Relaxed point defects in Ga3AlO6 (P-1)

Each is one defect in a periodic cell, named by the atoms that it adds and removes. Nearby atoms may have rearranged, and its site needn't be the most stable one. Unless it was free, the lattice is the bulk crystal's, which may come from another functional.

Sn in place of one Ga atom (Al10Ga29O60Sn, atomic moments summing to 0.7 μB), relaxed in HSE06:
100
Lattice="4.5004 7.4543 5.6025 7.4972 -4.6652 5.5853 9.0047 -1.3901 -5.5928" pbc="T T T"
O 7.491 -1.056 -4.273
O 10.516 -1.194 -4.175
O 12.076 -2.538 -2.145
Ga 6.008 0.665 -1.652
Ga 8.964 0.697 -1.598
Ga 12.041 0.655 -1.597
O 4.488 -0.309 -1.388
O 10.492 -0.301 -1.433
O 7.495 -0.353 -1.309
O 13.536 -0.35 -1.309
Ga 10.494 -2.2 -1.069
Ga 11.999 3.86 -1.062
Al 7.498 -2.19 -1.003
Al 13.512 -2.187 -1.001
O 13.537 -4.016 -0.364
O 5.974 2.002 -0.346
O 11.962 2.006 -0.332
O 9.045 2.052 -0.342
O 6.037 -2.003 0.333
O 8.967 -2.041 0.347
O 12.038 -1.999 0.333
O 13.535 4.044 0.333
O 14.965 -2.052 0.351
O 10.465 4.016 0.356
Ga 11.98 -3.863 1.043
Al 14.926 -3.88 0.994
Al 4.568 2.183 0.994
Al 10.507 2.194 1.012
Ga 7.538 2.201 1.068
Ga 13.515 2.193 1.061
O 4.489 0.34 1.317
O 10.497 0.344 1.307
O 7.527 0.305 1.392
O 13.518 0.306 1.385
Ga 5.998 -0.662 1.63
Ga 11.993 -0.666 1.639
Ga 15.017 -0.712 1.649
Ga 3.057 -0.775 1.664
Ga 9.029 -0.715 1.652
Ga 13.45 5.329 1.668
Ga 10.507 5.353 1.655
O 10.423 -3.526 2.138
O 13.528 -3.534 2.165
O 16.348 -3.522 2.195
O 3.156 2.536 2.218
O 5.973 2.53 2.154
O 9.083 2.537 2.18
O 11.952 2.541 2.155
O 15.068 2.547 2.17
O 5.93 -1.137 3.401
O 9.073 -1.124 3.442
O 11.954 -1.128 3.408
O 15.072 -1.131 3.431
O 17.939 -1.14 3.406
O 4.563 4.935 3.434
O 7.432 4.934 3.415
O 10.561 4.925 3.436
O 13.427 4.914 3.439
Ga 7.503 -4.021 3.905
Ga 10.485 -3.977 3.903
Ga 5.99 2.108 3.935
Ga 9.028 2.065 3.944
Ga 12.002 2.118 3.935
Ga 15.024 2.064 3.935
Ga 17.984 2.108 3.934
O 7.496 1.1 4.196
O 13.499 1.097 4.2
O 19.483 1.09 4.201
O 10.531 1.065 4.262
O 16.517 1.053 4.262
Ga 7.474 -0.779 4.484
Ga 13.513 -0.795 4.522
Ga 8.993 5.249 4.522
Al 10.541 -0.758 4.557
Al 16.513 -0.785 4.587
Al 6.005 5.265 4.587
O 7.434 -2.664 5.222
O 10.568 -2.617 5.208
O 6.036 3.441 5.23
O 8.963 3.395 5.247
O 12.039 3.445 5.238
O 14.961 3.397 5.246
O 11.97 -0.653 5.94
O 15.045 -0.606 5.928
O 9.051 -0.542 5.922
O 7.47 5.392 5.938
Al 7.487 3.58 6.584
Ga 10.503 3.605 6.649
Al 13.485 3.583 6.584
Sn 9.003 -2.482 6.657
O 7.471 1.748 6.904
O 13.485 1.744 6.91
O 10.523 1.717 6.976
O 16.502 1.7 6.973
Ga 12.017 0.688 7.237
Ga 14.977 0.729 7.23
Ga 8.984 0.794 7.253
O 8.93 3.921 7.744
O 12.062 3.937 7.759
O 13.506 2.454 9.882

Sn in place of one Ga atom (Al10Ga29O60Sn, charge -1), loosely relaxed in HSE06:
100
Lattice="4.5004 7.4543 5.6025 7.4972 -4.6652 5.5853 9.0047 -1.3901 -5.5928" pbc="T T T"
O 10.501 -1.344 -4.218
O 7.476 -1.069 -4.25
O 12.073 -2.561 -2.145
Ga 6.01 0.656 -1.682
Ga 12.044 0.683 -1.666
Ga 8.93 0.7 -1.637
O 4.489 -0.32 -1.381
O 10.482 -0.289 -1.435
O 7.476 -0.381 -1.285
O 13.515 -0.361 -1.31
Ga 10.486 -2.192 -1.077
Ga 12.002 3.864 -1.067
Al 7.485 -2.202 -0.988
Al 13.504 -2.185 -1.008
O 13.501 -4.021 -0.369
O 6.007 1.997 -0.377
O 9.05 2.05 -0.353
O 11.943 1.998 -0.342
O 6.025 -2.024 0.346
O 11.998 -2 0.319
O 14.905 -2.033 0.325
O 13.509 4.014 0.33
O 8.955 -2.063 0.353
O 10.464 4.017 0.352
Ga 11.925 -3.88 1.029
Al 14.876 -3.874 0.994
Al 4.602 2.199 0.98
Ga 7.577 2.184 1.031
Al 10.513 2.183 0.992
Ga 13.509 2.171 1.031
O 4.487 0.336 1.328
O 10.487 0.335 1.297
O 7.534 0.281 1.37
O 13.514 0.297 1.374
Ga 5.996 -0.663 1.632
Ga 9.028 -0.733 1.647
Ga 11.986 -0.667 1.619
Ga 15.01 -0.745 1.649
Ga 3.05 -0.796 1.658
Ga 10.492 5.347 1.657
Ga 13.436 5.297 1.676
O 10.396 -3.549 2.15
O 13.417 -3.547 2.142
O 6.072 2.519 2.112
O 11.953 2.535 2.141
O 15.066 2.531 2.147
O 9.103 2.521 2.172
O 15.993 -3.348 2.308
O 3.528 2.77 2.328
O 9.067 -1.161 3.419
O 5.926 -1.143 3.393
O 11.952 -1.111 3.383
O 17.936 -1.101 3.402
O 15.053 -1.041 3.447
O 7.435 4.929 3.418
O 10.551 4.903 3.439
O 13.408 4.891 3.457
O 4.588 5.017 3.46
Ga 10.5 -3.939 3.945
Ga 9.009 2.027 3.932
Ga 5.959 2.098 3.888
Ga 11.989 2.119 3.923
Ga 15.023 2.066 3.916
Ga 17.992 2.108 3.931
Ga 7.51 -3.993 3.952
O 7.465 1.085 4.163
O 10.533 1.058 4.223
O 13.493 1.124 4.188
O 19.487 1.099 4.217
O 16.518 1.073 4.268
Ga 7.482 -0.803 4.513
Ga 13.497 -0.774 4.517
Ga 8.991 5.239 4.527
Al 10.525 -0.779 4.559
Al 16.508 -0.768 4.584
Al 6.015 5.289 4.598
O 7.354 -2.642 5.231
O 10.65 -2.585 5.203
O 6.025 3.427 5.206
O 8.961 3.362 5.237
O 12.017 3.43 5.247
O 14.945 3.391 5.24
O 9.042 -0.444 5.811
O 12.029 -0.617 5.89
O 15.066 -0.6 5.923
O 7.494 5.359 5.925
Al 7.482 3.548 6.562
Al 13.465 3.561 6.604
Ga 10.502 3.576 6.657
Sn 8.993 -2.423 6.894
O 7.457 1.728 6.898
O 13.474 1.724 6.903
O 10.527 1.694 6.979
O 16.484 1.68 6.97
Ga 14.963 0.713 7.234
Ga 8.978 0.77 7.221
Ga 12.01 0.646 7.251
O 8.924 3.891 7.735
O 12.047 3.915 7.775
O 13.522 2.473 9.875

W in place of one Ga atom (Al10Ga29O60W, charge +3), loosely relaxed in r2SCAN:
100
Lattice="4.5004 7.4543 5.6025 7.4972 -4.6652 5.5853 9.0047 -1.3901 -5.5928" pbc="T T T"
O 7.516 -1.013 -4.278
O 8.942 -2.517 -2.182
O 12.048 -2.522 -2.169
Ga 5.996 0.682 -1.678
O 10.493 -0.323 -1.464
Ga 12.043 0.616 -1.468
Ga 8.975 0.677 -1.487
O 4.475 -0.283 -1.372
O 7.494 -0.339 -1.361
O 13.553 -0.363 -1.344
Ga 10.486 -2.22 -1.051
Al 7.494 -2.182 -1.017
Al 13.497 -2.199 -1.031
Ga 12 3.873 -1.044
O 13.534 -4.008 -0.39
O 5.974 1.997 -0.344
O 11.969 2.014 -0.305
O 9.063 2.063 -0.316
O 15.032 -2.091 0.345
O 6.031 -1.977 0.31
O 8.966 -2.022 0.33
O 12.047 -1.997 0.312
O 13.548 4.053 0.327
O 10.482 4.026 0.355
Al 14.879 -3.888 0.946
Ga 11.967 -3.856 1.032
Al 4.619 2.168 0.971
Al 10.516 2.208 1.048
Ga 7.543 2.218 1.096
Ga 13.523 2.187 1.082
O 10.503 0.339 1.31
O 4.467 0.374 1.336
O 1.508 0.315 1.354
O 7.528 0.318 1.391
O 13.512 0.282 1.369
Ga 3.071 -0.794 1.646
Ga 5.995 -0.653 1.616
Ga 15.024 -0.715 1.643
Ga 10.51 5.373 1.644
Ga 9.026 -0.718 1.669
Ga 11.988 -0.695 1.667
Ga 13.429 5.309 1.655
O 10.413 -3.477 2.135
O 13.548 -3.503 2.143
O 16.518 -3.571 2.164
O 7.56 -3.471 2.153
O 2.981 2.465 2.208
O 5.948 2.54 2.165
O 9.089 2.555 2.194
O 11.962 2.552 2.172
O 15.07 2.562 2.175
O 5.918 -1.162 3.389
O 11.949 -1.187 3.436
O 15.1 -1.203 3.415
O 17.948 -1.177 3.418
O 4.541 4.89 3.431
O 7.428 4.924 3.408
O 10.568 4.94 3.423
O 9.069 -1.109 3.483
Ga 7.505 -4.029 3.88
Ga 10.456 -4 3.878
Ga 6.014 2.122 3.95
Ga 15.014 2.053 3.938
Ga 17.968 2.105 3.911
Ga 9.041 2.085 3.959
Ga 12.003 2.113 3.954
O 16.513 1.032 4.249
O 7.512 1.099 4.222
O 13.492 1.062 4.206
O 19.481 1.105 4.21
O 10.528 1.051 4.292
Ga 7.445 -0.769 4.447
Ga 13.54 -0.819 4.508
Ga 8.994 5.258 4.505
Al 10.551 -0.753 4.556
Al 16.52 -0.789 4.594
Al 5.998 5.248 4.571
O 6.029 3.444 5.245
O 12.04 3.462 5.238
O 7.564 -2.675 5.264
O 10.425 -2.649 5.26
O 8.961 3.417 5.256
O 14.953 3.393 5.252
O 15.036 -0.615 5.917
O 7.448 5.41 5.925
O 11.899 -0.707 5.975
O 9.063 -0.629 6.043
Al 7.483 3.591 6.579
Ga 10.5 3.631 6.635
Al 13.476 3.592 6.575
W 9.008 -2.472 6.69
O 7.473 1.754 6.896
O 13.481 1.755 6.916
O 10.529 1.734 6.968
O 16.503 1.722 6.971
Ga 12.02 0.691 7.237
Ga 14.981 0.73 7.221
Ga 8.989 0.853 7.305
O 8.923 3.954 7.732
O 13.489 2.432 9.884

W in place of one Ga atom (Al10Ga29O60W, charge +1, atomic moments summing to 1.9 μB), loosely relaxed in r2SCAN:
100
Lattice="4.5004 7.4543 5.6025 7.4972 -4.6652 5.5853 9.0047 -1.3901 -5.5928" pbc="T T T"
O 7.497 -1.05 -4.274
O 8.942 -2.53 -2.171
O 12.071 -2.548 -2.139
Ga 6.009 0.675 -1.654
Ga 8.98 0.703 -1.587
Ga 12.045 0.661 -1.606
O 4.483 -0.296 -1.385
O 10.499 -0.304 -1.426
O 13.538 -0.354 -1.306
O 7.505 -0.345 -1.327
Ga 10.498 -2.196 -1.052
Ga 11.996 3.859 -1.06
Al 7.504 -2.183 -1.009
Al 13.509 -2.185 -0.999
O 13.52 -4.013 -0.365
O 5.978 2.001 -0.331
O 11.965 2.005 -0.327
O 9.049 2.055 -0.336
O 6.04 -1.995 0.322
O 8.967 -2.038 0.341
O 12.039 -1.999 0.334
O 10.471 4.017 0.347
O 13.541 4.048 0.327
O 14.969 -2.055 0.357
Ga 11.984 -3.864 1.044
Al 14.919 -3.888 0.969
Al 4.554 2.181 1.01
Al 10.506 2.194 1.013
Ga 7.53 2.204 1.072
Ga 13.512 2.191 1.057
O 4.499 0.343 1.326
O 10.495 0.347 1.321
O 1.532 0.225 1.4
O 7.532 0.308 1.398
O 13.514 0.306 1.393
Ga 6.004 -0.667 1.635
Ga 3.077 -0.778 1.674
Ga 9.03 -0.722 1.664
Ga 11.99 -0.673 1.653
Ga 15.018 -0.707 1.653
Ga 10.513 5.348 1.654
Ga 13.456 5.33 1.658
O 10.423 -3.502 2.142
O 16.392 -3.558 2.163
O 7.56 -3.5 2.155
O 13.544 -3.523 2.161
O 3.148 2.522 2.21
O 5.965 2.543 2.162
O 9.083 2.554 2.177
O 11.948 2.553 2.155
O 15.067 2.557 2.167
O 11.948 -1.161 3.421
O 15.077 -1.166 3.431
O 17.934 -1.164 3.408
O 5.923 -1.148 3.406
O 4.563 4.922 3.439
O 7.432 4.93 3.421
O 10.566 4.924 3.438
O 9.074 -1.149 3.46
Ga 7.492 -4.01 3.907
Ga 10.475 -3.963 3.911
Ga 5.994 2.11 3.944
Ga 9.028 2.075 3.942
Ga 11.995 2.116 3.938
Ga 15.016 2.068 3.935
Ga 17.973 2.111 3.928
O 7.501 1.095 4.205
O 13.493 1.085 4.201
O 19.474 1.086 4.192
O 16.509 1.043 4.254
O 10.523 1.052 4.265
Ga 7.465 -0.784 4.497
Ga 13.512 -0.803 4.532
Ga 8.995 5.26 4.526
Al 10.541 -0.767 4.569
Al 16.512 -0.787 4.589
Al 6.006 5.269 4.588
O 7.384 -2.663 5.23
O 6.036 3.444 5.241
O 12.041 3.451 5.239
O 10.555 -2.625 5.257
O 8.962 3.403 5.253
O 14.956 3.398 5.255
O 11.958 -0.658 5.941
O 9.034 -0.571 5.934
O 15.043 -0.608 5.922
O 7.463 5.404 5.938
W 8.972 -2.491 6.63
Al 7.487 3.584 6.583
Ga 10.502 3.609 6.641
Al 13.485 3.585 6.586
O 7.478 1.75 6.906
O 13.487 1.752 6.917
O 10.524 1.717 6.968
O 16.507 1.703 6.974
Ga 12.022 0.685 7.24
Ga 14.981 0.726 7.233
Ga 8.99 0.786 7.26
O 8.927 3.943 7.739
O 13.497 2.458 9.884

W in place of one Ga atom (Al10Ga29O60W, charge -1, atomic moments summing to 2.1 μB), loosely relaxed in r2SCAN:
100
Lattice="4.5004 7.4543 5.6025 7.4972 -4.6652 5.5853 9.0047 -1.3901 -5.5928" pbc="T T T"
O 7.481 -1.061 -4.275
O 10.516 -1.207 -4.121
O 12.084 -2.567 -2.132
Ga 6.013 0.664 -1.652
Ga 8.967 0.697 -1.636
Ga 12.029 0.663 -1.644
O 4.485 -0.314 -1.39
O 10.49 -0.309 -1.403
O 7.498 -0.367 -1.302
O 13.526 -0.354 -1.312
Ga 10.494 -2.203 -1.067
Ga 11.999 3.857 -1.061
Al 7.497 -2.196 -0.992
Al 13.511 -2.186 -0.993
O 13.528 -4.015 -0.348
O 5.985 2 -0.337
O 9.047 2.045 -0.348
O 11.959 1.998 -0.338
O 6.038 -2.006 0.333
O 8.963 -2.048 0.347
O 12.037 -1.998 0.331
O 14.95 -2.044 0.347
O 10.462 4.01 0.343
O 13.533 4.05 0.329
Ga 11.984 -3.863 1.048
Al 14.939 -3.881 0.997
Al 4.553 2.187 0.995
Al 10.503 2.189 0.997
Ga 7.533 2.199 1.058
Ga 13.511 2.198 1.05
O 4.494 0.344 1.316
O 10.494 0.354 1.314
O 7.53 0.307 1.398
O 13.522 0.315 1.388
Ga 5.997 -0.667 1.641
Ga 11.994 -0.663 1.638
Ga 3.053 -0.766 1.675
Ga 9.031 -0.722 1.657
Ga 15.022 -0.715 1.652
Ga 10.508 5.333 1.663
Ga 13.457 5.339 1.68
O 10.423 -3.509 2.147
O 5.973 2.548 2.147
O 11.943 2.557 2.142
O 7.564 -3.506 2.167
O 13.528 -3.52 2.166
O 16.316 -3.527 2.181
O 3.19 2.56 2.198
O 9.085 2.554 2.168
O 15.071 2.561 2.165
O 9.076 -1.16 3.443
O 17.934 -1.152 3.41
O 5.923 -1.148 3.411
O 11.952 -1.133 3.408
O 15.072 -1.142 3.437
O 4.574 4.925 3.446
O 7.428 4.916 3.427
O 10.563 4.899 3.45
O 13.416 4.882 3.453
Ga 7.501 -4.002 3.929
Ga 10.485 -3.949 3.926
Ga 5.98 2.115 3.931
Ga 9.025 2.068 3.937
Ga 11.998 2.13 3.928
Ga 15.024 2.073 3.934
Ga 17.979 2.116 3.939
O 7.488 1.1 4.185
O 10.532 1.061 4.245
O 13.496 1.099 4.196
O 19.479 1.084 4.194
O 16.514 1.044 4.265
Ga 7.479 -0.783 4.507
Ga 13.508 -0.794 4.529
Ga 8.993 5.248 4.536
Al 10.536 -0.761 4.567
Al 16.512 -0.792 4.585
Al 6.007 5.273 4.602
O 7.373 -2.652 5.234
O 10.628 -2.594 5.216
O 6.037 3.443 5.241
O 8.959 3.389 5.26
O 12.036 3.441 5.258
O 14.958 3.394 5.264
O 11.983 -0.639 5.928
O 15.05 -0.604 5.92
O 9.05 -0.513 5.866
O 7.47 5.394 5.938
W 9.004 -2.473 6.614
Al 7.489 3.579 6.586
Al 13.487 3.585 6.597
Ga 10.503 3.597 6.656
O 7.479 1.753 6.913
O 13.488 1.754 6.921
O 10.522 1.711 6.986
O 16.506 1.699 6.985
Ga 12.023 0.68 7.245
Ga 14.978 0.721 7.24
Ga 8.985 0.752 7.242
O 8.927 3.939 7.745
O 13.509 2.455 9.89

W in place of one Ga atom (Al10Ga29O60W, atomic moments summing to 2.8 μB), loosely relaxed in r2SCAN:
100
Lattice="4.5004 7.4543 5.6025 7.4972 -4.6652 5.5853 9.0047 -1.3901 -5.5928" pbc="T T T"
O 7.483 -1.066 -4.273
O 10.516 -1.209 -4.122
O 12.082 -2.564 -2.132
Ga 6.014 0.665 -1.653
Ga 8.967 0.695 -1.635
Ga 12.03 0.663 -1.644
O 4.488 -0.313 -1.388
O 10.491 -0.305 -1.4
O 7.496 -0.365 -1.301
O 13.526 -0.352 -1.311
Ga 10.495 -2.2 -1.065
Ga 11.999 3.86 -1.058
Al 7.497 -2.195 -0.992
Al 13.512 -2.185 -0.993
O 13.527 -4.016 -0.349
O 5.986 2.002 -0.341
O 9.046 2.045 -0.349
O 11.959 1.999 -0.341
O 6.037 -2.008 0.337
O 8.965 -2.047 0.35
O 12.035 -1.999 0.334
O 14.952 -2.043 0.349
O 10.463 4.011 0.346
O 13.531 4.048 0.331
Ga 11.984 -3.866 1.045
Al 14.94 -3.883 0.998
Al 4.551 2.185 0.995
Al 10.502 2.188 0.998
Ga 13.51 2.195 1.047
Ga 7.531 2.196 1.055
O 4.494 0.339 1.317
O 10.494 0.351 1.316
O 7.528 0.303 1.394
O 13.52 0.314 1.386
Ga 5.996 -0.667 1.641
Ga 11.994 -0.663 1.639
Ga 3.05 -0.766 1.675
Ga 9.031 -0.721 1.656
Ga 15.02 -0.714 1.652
Ga 10.508 5.335 1.663
Ga 13.459 5.338 1.682
O 10.425 -3.515 2.147
O 5.974 2.544 2.147
O 11.945 2.554 2.144
O 7.561 -3.511 2.165
O 13.526 -3.525 2.165
O 16.317 -3.528 2.183
O 9.08 2.549 2.169
O 3.188 2.556 2.199
O 15.067 2.557 2.165
O 9.073 -1.155 3.441
O 5.927 -1.143 3.411
O 11.956 -1.128 3.408
O 15.07 -1.135 3.436
O 17.937 -1.146 3.41
O 4.572 4.931 3.445
O 7.431 4.921 3.427
O 10.561 4.902 3.448
O 13.418 4.886 3.455
Ga 7.5 -4.001 3.928
Ga 10.488 -3.952 3.925
Ga 5.979 2.114 3.93
Ga 9.024 2.066 3.936
Ga 11.998 2.128 3.928
Ga 15.024 2.073 3.933
Ga 17.981 2.115 3.939
O 7.487 1.102 4.186
O 10.532 1.064 4.245
O 13.497 1.102 4.198
O 19.481 1.087 4.196
O 16.515 1.048 4.264
Ga 7.48 -0.78 4.51
Ga 13.508 -0.79 4.532
Ga 8.993 5.25 4.538
Al 10.535 -0.761 4.565
Al 16.512 -0.79 4.584
Al 6.007 5.276 4.601
O 7.374 -2.65 5.228
O 10.627 -2.595 5.212
O 6.035 3.443 5.238
O 8.961 3.389 5.256
O 12.035 3.44 5.255
O 14.96 3.395 5.26
O 11.984 -0.638 5.93
O 15.048 -0.605 5.923
O 9.046 -0.512 5.868
O 7.473 5.394 5.939
W 9.004 -2.476 6.612
Al 7.488 3.578 6.586
Al 13.487 3.582 6.597
Ga 10.502 3.593 6.653
O 13.489 1.75 6.921
O 7.478 1.75 6.914
O 10.521 1.708 6.984
O 16.505 1.696 6.982
Ga 12.022 0.681 7.245
Ga 14.978 0.721 7.24
Ga 8.985 0.753 7.242
O 8.929 3.934 7.746
O 13.509 2.461 9.889

W in place of one Ga atom (Al10Ga29O60W, charge +2, atomic moments summing to 1 μB), loosely relaxed in r2SCAN:
100
Lattice="4.5004 7.4543 5.6025 7.4972 -4.6652 5.5853 9.0047 -1.3901 -5.5928" pbc="T T T"
O 7.496 -1.039 -4.277
O 8.946 -2.516 -2.176
O 12.05 -2.52 -2.164
Ga 6.006 0.676 -1.666
Ga 8.971 0.705 -1.561
Ga 12.042 0.659 -1.557
O 10.495 -0.301 -1.453
O 4.482 -0.296 -1.385
O 13.538 -0.352 -1.33
O 7.5 -0.341 -1.336
Al 7.498 -2.18 -1.012
Ga 10.492 -2.192 -1.047
Al 13.496 -2.186 -1.017
Ga 11.999 3.871 -1.044
O 13.525 -4.005 -0.376
O 5.982 1.999 -0.337
O 11.969 2.013 -0.314
O 9.055 2.058 -0.324
O 14.995 -2.064 0.345
O 6.033 -1.991 0.315
O 8.966 -2.029 0.339
O 12.042 -1.994 0.319
O 13.55 4.056 0.331
O 10.475 4.02 0.354
Ga 11.98 -3.856 1.037
Al 14.912 -3.885 0.965
Al 4.581 2.171 0.981
Al 10.509 2.197 1.031
Ga 7.536 2.206 1.084
Ga 13.519 2.189 1.072
O 1.511 0.296 1.341
O 4.486 0.349 1.326
O 10.496 0.34 1.322
O 7.53 0.308 1.407
O 13.516 0.296 1.38
Ga 6 -0.666 1.623
Ga 15.02 -0.713 1.65
Ga 3.075 -0.786 1.651
Ga 9.028 -0.724 1.677
Ga 11.992 -0.679 1.654
Ga 13.43 5.319 1.66
Ga 10.504 5.359 1.651
O 10.42 -3.483 2.136
O 16.427 -3.572 2.162
O 7.558 -3.484 2.154
O 13.546 -3.511 2.152
O 3.078 2.471 2.188
O 5.954 2.534 2.162
O 9.085 2.548 2.189
O 11.954 2.548 2.166
O 15.07 2.557 2.172
O 5.913 -1.161 3.395
O 11.957 -1.169 3.422
O 15.091 -1.181 3.425
O 17.944 -1.176 3.42
O 4.549 4.908 3.435
O 7.428 4.926 3.413
O 10.568 4.927 3.431
O 9.066 -1.138 3.488
Ga 7.5 -4.012 3.895
Ga 10.475 -3.976 3.892
Ga 6.003 2.112 3.947
Ga 11.997 2.11 3.949
Ga 15.017 2.064 3.939
Ga 17.971 2.112 3.925
Ga 9.033 2.072 3.953
O 7.505 1.089 4.223
O 13.495 1.076 4.206
O 19.48 1.098 4.199
O 10.523 1.043 4.285
O 16.513 1.038 4.253
Ga 7.438 -0.785 4.471
Ga 13.529 -0.81 4.524
Ga 8.994 5.255 4.512
Al 10.562 -0.772 4.561
Al 16.515 -0.789 4.597
Al 6.003 5.26 4.576
O 6.033 3.444 5.241
O 12.041 3.455 5.238
O 7.447 -2.674 5.267
O 10.55 -2.637 5.257
O 8.958 3.407 5.254
O 14.957 3.403 5.251
O 15.04 -0.611 5.923
O 7.451 5.407 5.93
O 11.941 -0.672 5.959
O 9.056 -0.633 6.017
Al 7.484 3.586 6.581
Ga 10.499 3.618 6.637
Al 13.482 3.592 6.58
W 9.002 -2.488 6.654
O 7.476 1.749 6.9
O 13.485 1.759 6.918
O 10.521 1.721 6.966
O 16.502 1.715 6.973
Ga 12.023 0.695 7.238
Ga 14.98 0.73 7.226
Ga 8.985 0.82 7.294
O 8.924 3.945 7.737
O 13.497 2.452 9.881

W in place of one Ga atom (Al10Ga29O60W, charge +3), loosely relaxed in HSE06:
100
Lattice="4.5004 7.4543 5.6025 7.4972 -4.6652 5.5853 9.0047 -1.3901 -5.5928" pbc="T T T"
O 7.514 -1.016 -4.277
O 8.946 -2.5 -2.185
O 12.043 -2.504 -2.174
Ga 5.999 0.676 -1.679
Ga 12.037 0.618 -1.462
Ga 8.983 0.674 -1.479
O 4.478 -0.28 -1.375
O 7.499 -0.328 -1.357
O 10.495 -0.317 -1.438
O 13.545 -0.352 -1.344
Al 7.496 -2.179 -1.016
Ga 10.483 -2.22 -1.049
Al 13.491 -2.195 -1.035
Ga 12.002 3.876 -1.041
O 13.539 -4.009 -0.399
O 5.966 1.999 -0.357
O 11.971 2.015 -0.307
O 9.064 2.062 -0.318
O 15.032 -2.089 0.347
O 6.031 -1.979 0.317
O 8.966 -2.021 0.34
O 12.048 -2.002 0.32
O 13.547 4.056 0.34
O 10.485 4.028 0.368
Al 14.876 -3.89 0.937
Ga 11.964 -3.86 1.035
Al 4.624 2.168 0.962
Ga 7.548 2.215 1.1
Al 10.519 2.205 1.054
Ga 13.526 2.185 1.089
O 10.504 0.333 1.318
O 4.467 0.371 1.329
O 1.509 0.329 1.351
O 7.528 0.314 1.39
O 13.515 0.278 1.371
Ga 3.067 -0.784 1.644
Ga 15.024 -0.712 1.642
Ga 5.994 -0.649 1.609
Ga 10.507 5.38 1.646
Ga 9.028 -0.713 1.67
Ga 11.992 -0.689 1.66
Ga 13.431 5.322 1.655
O 10.413 -3.499 2.135
O 13.548 -3.519 2.141
O 16.542 -3.573 2.166
O 7.554 -3.492 2.153
O 2.959 2.457 2.207
O 5.951 2.529 2.164
O 9.086 2.539 2.198
O 11.967 2.535 2.178
O 15.069 2.541 2.178
O 11.951 -1.17 3.43
O 15.1 -1.185 3.414
O 17.954 -1.155 3.423
O 5.918 -1.144 3.382
O 4.538 4.903 3.431
O 7.433 4.939 3.408
O 10.567 4.959 3.423
O 9.061 -1.097 3.483
Ga 7.508 -4.042 3.877
Ga 10.457 -4.016 3.872
Ga 15.018 2.048 3.941
Ga 6.007 2.12 3.948
Ga 17.973 2.098 3.911
Ga 9.037 2.076 3.961
Ga 12.006 2.105 3.956
O 7.504 1.102 4.216
O 13.497 1.065 4.207
O 19.486 1.11 4.215
O 16.516 1.041 4.256
O 10.527 1.057 4.294
Ga 7.436 -0.762 4.438
Ga 13.544 -0.814 4.501
Ga 8.995 5.259 4.502
Al 16.523 -0.784 4.597
Al 10.554 -0.749 4.551
Al 5.998 5.248 4.572
O 10.411 -2.654 5.249
O 6.029 3.441 5.239
O 8.96 3.416 5.245
O 14.955 3.394 5.244
O 12.041 3.459 5.229
O 7.572 -2.68 5.257
O 15.037 -0.618 5.926
O 7.448 5.412 5.935
O 11.896 -0.709 5.979
O 9.062 -0.635 6.054
Al 7.484 3.587 6.581
Ga 10.499 3.625 6.632
Al 13.473 3.586 6.575
W 9.008 -2.463 6.684
O 7.474 1.743 6.891
O 13.474 1.743 6.909
O 10.525 1.726 6.967
O 16.498 1.716 6.967
Ga 12.013 0.69 7.238
Ga 14.975 0.734 7.222
Ga 8.988 0.856 7.311
O 8.928 3.929 7.733
O 13.49 2.434 9.881
